Relaxed crystal structures

TiW3O8 (P3m1), relaxed in r2SCAN+U:
{"group": "P3m1", "cell": {"a": 5.699, "c": 4.652}, "sites": [["W", "3d", 0.1486, 0.8514, 0], ["Ti", "1c", "2/3", "1/3", 0.4704], ["O", "1a", 0, 0, 0.3024], ["O", "1b", "1/3", "2/3", 0.7985], ["O", "3d", 0.5031, 0.4969, 0.237], ["O", "3d", 0.8266, 0.1734, 0.7447]]}

ZrW3O8 (P3m1), relaxed in r2SCAN+U:
{"group": "P3m1", "cell": {"a": 5.739, "c": 4.922}, "sites": [["W", "3d", 0.1482, 0.8518, 0], ["Zr", "1c", "2/3", "1/3", 0.4727], ["O", "1a", 0, 0, 0.2907], ["O", "1b", "1/3", "2/3", 0.8069], ["O", "3d", 0.4986, 0.5014, 0.2213], ["O", "3d", 0.8313, 0.1687, 0.7534]]}

HfW3O8 (P3m1), relaxed in r2SCAN+U:
{"group": "P3m1", "cell": {"a": 5.733, "c": 4.883}, "sites": [["W", "3d", 0.1483, 0.8517, 0], ["Hf", "1c", "2/3", "1/3", 0.474], ["O", "1a", 0, 0, 0.2924], ["O", "1b", "1/3", "2/3", 0.8056], ["O", "3d", 0.4991, 0.5009, 0.2232], ["O", "3d", 0.8309, 0.1691, 0.7511]]}

WO2 (Pnma), relaxed in r2SCAN+U:
{"group": "Pnma", "cell": {"a": 9.709, "b": 8.457, "c": 4.787}, "sites": [["W", "4c", 0.1349, 0.25, 0.0212], ["W", "8d", 0.366, 0.1012, 0.0069], ["O", "4c", 0.2943, 0.25, 0.3053], ["O", "8d", 0.1991, 0.0722, 0.777], ["O", "4c", 0.4592, 0.25, 0.7458], ["O", "8d", 0.4559, 0.5865, 0.779]]}

TiW3O8 (Pm), relaxed in r2SCAN+U:
{"group": "Pm", "cell": {"a": 9.77, "b": 8.459, "c": 4.732, "beta": 90.12}, "sites": [["Ti", "1a", 0.11, 0, 0.02], ["Ti", "2c", 0.3769, 0.1701, -0.0357], ["W", "1b", 0.8679, 0.5, 0.9726], ["W", "1a", 0.6313, 0, 0.4641], ["W", "1b", 0.3633, 0.5, 0.5013], ["W", "2c", 0.6375, 0.3511, 0.9881], ["W", "2c", 0.8635, 0.1491, 0.488], ["W", "2c", 0.1373, 0.3482, 0.506], ["O", "1a", 0.2904, 0, 0.1749], ["O", "1b", 0.7099, 0.5, 0.6866], ["O", "1a", 0.7925, 0, 0.1845], ["O", "1b", 0.2111, 0.5, 0.8015], ["O", "2c", 0.2006, 0.1751, 0.7811], ["O", "2c", 0.8024, 0.3224, 0.2202], ["O", "2c", 0.6973, 0.1775, 0.7165], ["O", "2c", 0.3006, 0.3222, 0.2652], ["O", "1a", 0.453, 0, 0.739], ["O", "1b", 0.5407, 0.5, 0.2431], ["O", "1a", 0.9559, 0, 0.7521], ["O", "1b", 0.0418, 0.5, 0.2451], ["O", "2c", 0.4604, 0.3407, 0.7627], ["O", "2c", 0.5443, 0.1648, 0.21], ["O", "2c", 0.9561, 0.3358, 0.7185], ["O", "2c", 0.0419, 0.162, 0.2767]]}

HfW24O50 (P3), relaxed in r2SCAN+U:
{"group": "P3", "cell": {"a": 14.082, "c": 4.781}, "sites": [["Hf", "1a", 0, 0, -0.0115], ["W", "3d", 0.2193, 0.011, -0.004], ["W", "3d", 0.403, 0.0126, 0.0138], ["W", "3d", 0.3959, 0.1928, -0.0033], ["W", "3d", 0.6075, 0.2126, 0.501], ["W", "3d", 0.7869, 0.9887, 0.4975], ["W", "3d", 0.6021, 0.9881, 0.5129], ["W", "3d", 0.6056, 0.8073, 0.4975], ["W", "3d", 0.3938, 0.7875, 0.0007], ["O", "1b", "1/3", "2/3", 0.2948], ["O", "1c", "2/3", "1/3", 0.7953], ["O", "3d", 0.1422, 0.0727, 0.2278], ["O", "3d", 0.3371, 0.0725, 0.296], ["O", "3d", 0.5299, 0.0645, 0.2818], ["O", "3d", 0.7326, 0.0687, 0.2542], ["O", "3d", 0.122, 0.2651, 0.2539], ["O", "3d", 0.5286, 0.264, 0.2505], ["O", "3d", 0.1327, 0.4655, 0.2251], ["O", "3d", 0.334, 0.4757, 0.2634], ["O", "3d", 0.8579, 0.9263, 0.7507], ["O", "3d", 0.6668, 0.9276, 0.796], ["O", "3d", 0.4743, 0.9359, 0.7825], ["O", "3d", 0.2723, 0.9317, 0.7541], ["O", "3d", 0.8743, 0.7335, 0.7475], ["O", "3d", 0.4719, 0.7352, 0.7505], ["O", "3d", 0.867, 0.536, 0.7242], ["O", "3d", 0.664, 0.5219, 0.7626]]}

TiW18O38 (P3), relaxed in r2SCAN+U:
{"group": "P3", "cell": {"a": 12.275, "c": 4.79}, "sites": [["Ti", "1a", 0, 0, -0.015], ["W", "3d", 0.1752, 0.9026, -0.0041], ["W", "3d", 0.3166, 0.8053, 0.0082], ["W", "3d", 0.4131, 0.0446, -0.0069], ["W", "3d", 0.8294, 0.0955, 0.4974], ["W", "3d", 0.6874, 0.1955, 0.507], ["W", "3d", 0.5897, 0.9563, 0.4946], ["O", "1c", "2/3", "1/3", 0.3135], ["O", "1b", "1/3", "2/3", 0.8116], ["O", "3d", 0.1429, 0.0214, 0.2198], ["O", "3d", 0.3017, 0.919, 0.2935], ["O", "3d", 0.4606, 0.8101, 0.2294], ["O", "3d", 0.4007, 0.1711, 0.2517], ["O", "3d", 0.5564, 0.0685, 0.2515], ["O", "3d", 0.2338, 0.2821, 0.2536], ["O", "3d", 0.8577, 0.9802, 0.7577], ["O", "3d", 0.7021, 0.0821, 0.7938], ["O", "3d", 0.5409, 0.1896, 0.7264], ["O", "3d", 0.5953, 0.8261, 0.7531], ["O", "3d", 0.447, 0.9321, 0.7511], ["O", "3d", 0.7615, 0.7167, 0.744]]}

GeW18O38 (P3), relaxed in r2SCAN+U:
{"group": "P3", "cell": {"a": 12.258, "c": 4.786}, "sites": [["Ge", "1a", 0, 0, -0.0127], ["W", "3d", 0.1755, 0.9025, -0.0056], ["W", "3d", 0.3169, 0.8054, 0.0086], ["W", "3d", 0.4133, 0.0448, -0.007], ["W", "3d", 0.8306, 0.0946, 0.4978], ["W", "3d", 0.6885, 0.1956, 0.507], ["W", "3d", 0.5903, 0.9564, 0.4948], ["O", "1c", "2/3", "1/3", 0.3137], ["O", "1b", "1/3", "2/3", 0.8114], ["O", "3d", 0.1384, 0.0192, 0.2111], ["O", "3d", 0.3017, 0.9195, 0.2938], ["O", "3d", 0.461, 0.8102, 0.2302], ["O", "3d", 0.3988, 0.1704, 0.2517], ["O", "3d", 0.557, 0.0688, 0.2516], ["O", "3d", 0.2333, 0.2821, 0.254], ["O", "3d", 0.8604, 0.9789, 0.765], ["O", "3d", 0.7034, 0.0821, 0.7942], ["O", "3d", 0.5412, 0.1895, 0.7261], ["O", "3d", 0.5954, 0.8261, 0.7525], ["O", "3d", 0.4474, 0.9321, 0.7509], ["O", "3d", 0.7609, 0.7167, 0.7417]]}

TiW18O38 (P3), relaxed in r2SCAN:
{"group": "P3", "cell": {"a": 12.246, "c": 4.787}, "sites": [["Ti", "1a", 0, 0, -0.0178], ["W", "3d", 0.1749, 0.9031, -0.0024], ["W", "3d", 0.3169, 0.8054, 0.0089], ["W", "3d", 0.4129, 0.0447, -0.0049], ["W", "3d", 0.8293, 0.0953, 0.4984], ["W", "3d", 0.6869, 0.1954, 0.5075], ["W", "3d", 0.5898, 0.9561, 0.4967], ["O", "1c", "2/3", "1/3", 0.312], ["O", "1b", "1/3", "2/3", 0.8105], ["O", "3d", 0.1435, 0.0228, 0.2198], ["O", "3d", 0.3016, 0.9192, 0.2932], ["O", "3d", 0.4608, 0.8104, 0.2298], ["O", "3d", 0.4005, 0.1713, 0.2516], ["O", "3d", 0.5563, 0.0679, 0.2511], ["O", "3d", 0.2338, 0.2822, 0.2533], ["O", "3d", 0.8577, 0.98, 0.7553], ["O", "3d", 0.7024, 0.082, 0.7933], ["O", "3d", 0.5405, 0.1893, 0.727], ["O", "3d", 0.5959, 0.8261, 0.7535], ["O", "3d", 0.447, 0.9327, 0.7512], ["O", "3d", 0.7614, 0.7163, 0.7436]]}

TiW18O38 (C2/m), relaxed in r2SCAN+U:
{"group": "C2/m", "cell": {"a": 4.703, "b": 60.132, "c": 4.659, "beta": 90.33}, "sites": [["Ti", "2a", 0, 0, 0], ["W", "4h", 0, 0.4748, 0.5], ["W", "4g", 0, 0.0517, 0], ["W", "4h", 0, 0.4214, 0.5], ["W", "4g", 0, 0.1054, 0], ["W", "4h", 0, 0.3677, 0.5], ["W", "4g", 0, 0.159, 0], ["W", "4h", 0, 0.314, 0.5], ["W", "4g", 0, 0.2125, 0], ["W", "4h", 0, 0.2602, 0.5], ["O", "4i", 0.2921, 0, 0.2896], ["O", "8j", 0.8027, 0.025, 0.1998], ["O", "8j", 0.3041, 0.0518, 0.3017], ["O", "8j", 0.8041, 0.0786, 0.1986], ["O", "8j", 0.3049, 0.1054, 0.3012], ["O", "8j", 0.8053, 0.1322, 0.2003], ["O", "8j", 0.3082, 0.1591, 0.2983], ["O", "8j", 0.8113, 0.1858, 0.2066], ["O", "8j", 0.3217, 0.2129, 0.2841], ["O", "8j", 0.8421, 0.2375, 0.237]]}

TiW18O38 (C2), relaxed in r2SCAN+U:
{"group": "C2", "cell": {"a": 4.748, "b": 60.549, "c": 4.598, "beta": 90.12}, "sites": [["Ti", "2b", 0, 0.7377, 0.5], ["W", "2a", 0, 0, 0], ["W", "2a", 0, 0.0533, 0], ["W", "2a", 0, 0.1067, 0], ["W", "2a", 0, 0.16, 0], ["W", "2a", 0, 0.2133, 0], ["W", "2a", 0, 0.9467, 0], ["W", "2a", 0, 0.8933, 0], ["W", "2a", 0, 0.8398, 0], ["W", "2a", 0, 0.7862, 0], ["W", "2b", 0, 0.5267, 0.5], ["W", "2b", 0, 0.58, 0.5], ["W", "2b", 0, 0.6334, 0.5], ["W", "2b", 0, 0.6867, 0.5], ["W", "2b", 0, 0.4733, 0.5], ["W", "2b", 0, 0.42, 0.5], ["W", "2b", 0, 0.3667, 0.5], ["W", "2b", 0, 0.3136, 0.5], ["W", "2b", 0, 0.2614, 0.5], ["O", "4c", 0.3058, 0, 0.3005], ["O", "4c", 0.8057, 0.0267, 0.1996], ["O", "4c", 0.3059, 0.0533, 0.3004], ["O", "4c", 0.806, 0.08, 0.2], ["O", "4c", 0.3066, 0.1067, 0.2997], ["O", "4c", 0.8073, 0.1334, 0.2014], ["O", "4c", 0.3093, 0.16, 0.2967], ["O", "4c", 0.8131, 0.1867, 0.2073], ["O", "4c", 0.3189, 0.213, 0.2825], ["O", "4c", 0.8361, 0.2379, 0.2535], ["O", "4c", 0.8057, 0.9733, 0.1997], ["O", "4c", 0.306, 0.9467, 0.3003], ["O", "4c", 0.8062, 0.92, 0.2001], ["O", "4c", 0.3069, 0.8933, 0.2993], ["O", "4c", 0.8079, 0.8666, 0.2019], ["O", "4c", 0.3105, 0.84, 0.2957], ["O", "4c", 0.8147, 0.8132, 0.209], ["O", "4c", 0.3245, 0.7869, 0.2793], ["O", "4c", 0.8461, 0.7613, 0.2493]]}

TiW18O38 (C2/m), relaxed in r2SCAN:
{"group": "C2/m", "cell": {"a": 4.904, "b": 52.443, "c": 4.911, "beta": 90.23}, "sites": [["Ti", "2a", 0, 0, 0], ["W", "4h", 0, 0.4714, 0.5], ["W", "4g", 0, 0.0557, 0], ["W", "4h", 0, 0.4237, 0.5], ["W", "4g", 0, 0.1033, 0], ["W", "4h", 0, 0.3662, 0.5], ["W", "4g", 0, 0.1608, 0], ["W", "4h", 0, 0.3187, 0.5], ["W", "4g", 0, 0.2083, 0], ["W", "4h", 0, 0.2605, 0.5], ["O", "4i", 0.2997, 0, 0.2996], ["O", "8j", 0.7957, 0.0272, 0.2051], ["O", "8j", 0.2772, 0.0526, 0.2753], ["O", "8j", 0.7777, 0.0796, 0.2252], ["O", "8j", 0.295, 0.1051, 0.2914], ["O", "8j", 0.7973, 0.1322, 0.2111], ["O", "8j", 0.2857, 0.1576, 0.2669], ["O", "8j", 0.7888, 0.1843, 0.2374], ["O", "8j", 0.3118, 0.21, 0.2747], ["O", "8j", 0.839, 0.2355, 0.2464]]}
